Relaxed crystal structures

Fe4GaAl3 (P4/mmm), relaxed in r2SCAN:
{"group": "P4/mmm", "cell": {"a": 2.619, "c": 14.924}, "sites": [["Ga", "1a", 0, 0, 0], ["Al", "2g", 0, 0, 0.2505], ["Al", "1b", 0, 0, 0.5], ["Fe", "2h", 0.5, 0.5, 0.1255], ["Fe", "2h", 0.5, 0.5, 0.3752]]}
